Relaxed structures: Al0.75Ga0.25As0.9375P0.0625/In0.375Al0.625As0.125P0.875 on GaAs(110)

Each layer is strained to the substrate's lattice, and an alloy is one quasirandom cell.

Bulk Al0.75Ga0.25As0.9375P0.0625, strained in its (110) plane (12 Al, 15 As, 4 Ga and 1 P atoms), relaxed in r2SCAN+rVV10:
32
Lattice="7.9917 0 0 0 11.302 0 0 0 7.9857" pbc="T T T"
Al 7.988 -0.001 0.997
As 1.997 4.237 0.998
As 5.995 4.239 0.998
Ga 4.001 5.664 0.998
Al 7.986 5.666 0.999
As 1.998 9.889 1.001
As 5.993 9.884 0.999
Al 3.999 11.296 0.997
As 4.002 1.399 3.001
As 7.986 1.401 3.003
Al 2.001 2.814 3.002
Al 5.991 2.824 2.996
As 4.005 7.079 3.003
As 7.982 7.078 3.002
Al 1.998 8.472 2.996
Al 5.994 8.513 3.039
As 1.994 4.237 4.991
As 5.996 4.239 4.992
Al 0.001 5.657 4.991
Ga 3.993 5.651 4.991
As 1.997 9.89 4.989
P 5.996 9.888 4.991
Ga 4.039 11.263 4.993
Al 7.949 11.267 4.993
Al 5.995 8.517 6.943
As 4.003 1.4 6.981
As 7.985 1.403 6.979
Al 2.001 2.815 6.98
Al 5.991 2.825 6.986
As 4.007 7.078 6.979
As 7.98 7.077 6.98
Ga 1.999 8.474 6.985

Bulk In0.375Al0.625As0.125P0.875, strained in its (110) plane (10 Al, 2 As, 6 In and 14 P atoms), relaxed in r2SCAN+rVV10:
32
Lattice="7.9917 0 0 0 11.302 0 0 0 7.9599" pbc="T T T"
In 4.035 0.017 1.034
In 7.944 0.014 1.037
P 2.108 4.206 1.013
P 5.882 4.154 1.013
Al 4.027 5.607 1.003
In 7.961 5.61 1
P 5.988 9.687 1.003
P 1.994 9.868 1.004
P 7.985 1.622 2.986
Al 2.031 2.881 3.018
Al 5.967 2.872 3.018
P 4.099 6.927 2.987
In 2.032 8.392 3.019
Al 5.961 8.401 3.013
P 4.011 1.509 3.093
P 7.892 7.037 3.096
Al 4.029 0.011 4.926
In 7.948 0.017 4.938
P 2.001 4.312 4.961
P 5.993 4.262 4.961
Al 4.028 5.611 4.969
Al 7.961 5.616 4.97
P 5.879 9.802 4.961
P 2.1 9.984 4.958
As 4.009 1.498 6.854
Al 5.961 2.943 6.938
Al 2.038 2.953 6.939
P 7.895 7.038 6.854
In 2.032 8.415 6.926
Al 5.96 8.413 6.932
As 7.987 1.62 6.97
P 4.096 6.927 6.964

A superlattice of the two layers (44 Al, 34 As, 8 Ga, 12 In and 30 P atoms), relaxed in r2SCAN:
128
Lattice="7.9917 0 0 0 11.302 0 0 0 31.8913" pbc="T T T"
As 5.991 9.877 0.935
Al 4.016 0.036 0.988
Al 7.968 0.037 1.027
As 2 4.299 0.963
As 5.993 4.269 0.991
Ga 4.017 5.702 0.963
Al 7.971 5.708 0.951
As 1.997 9.974 1.086
As 4.01 1.441 2.988
As 7.978 1.441 3.022
Al 2 2.854 2.967
Al 5.992 2.866 2.994
As 4.006 7.124 2.973
As 7.982 7.116 2.966
Al 1.997 8.512 3.026
Al 5.996 8.557 3.016
Ga 4.037 0.003 4.981
Al 7.947 0.004 5.002
As 1.995 4.271 4.966
As 5.998 4.284 4.984
Al 0.004 5.697 4.96
Ga 3.994 5.691 4.966
As 1.996 9.928 5.009
P 5.994 9.927 4.978
Al 5.994 8.551 6.935
As 4.005 1.445 6.966
As 7.985 1.448 6.977
Al 2.002 2.858 6.968
Al 5.992 2.869 6.98
As 4.008 7.109 6.97
As 7.981 7.112 6.956
Ga 2.002 8.508 6.994
Al 4.002 0.034 8.96
Al 7.988 0.036 8.969
As 1.997 4.272 8.983
As 5.999 4.273 8.984
Ga 4.004 5.697 8.983
Al 7.987 5.702 8.961
As 2 9.932 8.984
As 5.994 9.919 8.982
As 4.005 1.44 10.957
As 7.987 1.433 10.971
Al 2.001 2.85 10.996
Al 5.996 2.861 10.986
As 4.006 7.12 10.988
As 7.984 7.119 10.956
Al 2 8.511 10.972
Al 5.996 8.551 11.033
Al 0.005 5.696 12.937
Ga 4.04 11.293 12.935
As 1.998 4.279 12.992
As 5.999 4.289 12.978
Ga 3.996 5.693 12.979
As 2.003 9.919 12.967
P 5.992 9.913 13.008
Al 7.948 11.299 12.955
As 4.01 1.464 14.877
As 7.982 1.505 14.871
As 7.982 7.131 14.898
Ga 2.023 8.482 14.948
Al 2.019 2.87 15.002
Al 5.977 2.882 14.979
As 4.012 7.047 15.022
Al 5.977 8.528 14.975
P 1.998 9.792 16.882
P 2.101 4.143 17.017
P 5.887 4.118 16.991
Al 4.013 5.56 17.012
In 7.973 5.572 17.003
P 5.993 9.699 17.038
In 4.017 11.282 17.016
In 7.969 11.284 16.978
P 7.989 1.58 18.942
In 2.032 8.353 18.941
Al 2.029 2.841 19.021
Al 5.967 2.83 18.994
P 4.098 6.884 18.985
Al 5.961 8.36 19.007
P 4.004 1.47 19.077
P 7.892 7 19.094
P 5.994 4.217 20.941
P 5.876 9.763 20.948
P 2.098 9.938 20.897
Al 4.025 11.271 20.907
In 7.945 11.277 20.903
P 1.999 4.274 20.955
Al 4.028 5.569 20.962
Al 7.959 5.579 20.966
As 4.005 1.453 22.841
P 7.893 7 22.849
As 7.987 1.571 22.945
Al 2.035 2.91 22.921
Al 5.961 2.897 22.916
P 4.095 6.891 22.947
In 2.031 8.382 22.885
Al 5.959 8.375 22.915
P 5.881 4.113 24.946
P 2.106 4.166 24.947
Al 4.026 5.566 24.938
P 5.988 9.651 24.938
P 1.993 9.824 24.938
In 7.961 5.572 24.956
In 4.033 11.281 24.99
In 7.945 11.277 24.985
P 7.983 1.586 26.941
Al 2.029 2.845 26.946
P 4.099 6.884 26.92
Al 5.96 8.362 26.938
Al 5.966 2.835 26.951
In 2.032 8.354 26.961
P 4.008 1.473 27.052
P 7.89 6.996 27.059
P 5.994 4.212 28.897
P 1.998 4.27 28.88
Al 4.028 5.57 28.901
Al 7.959 5.579 28.94
P 5.881 9.779 28.862
P 2.095 9.954 28.898
Al 4.025 11.287 28.898
In 7.946 11.29 28.904
Al 2.02 2.898 30.832
P 4.09 6.958 30.843
Al 5.973 8.405 30.821
As 4 1.438 30.875
Al 5.975 2.884 30.863
P 7.892 6.991 30.854
In 2.013 8.415 30.89
As 0 1.526 30.998
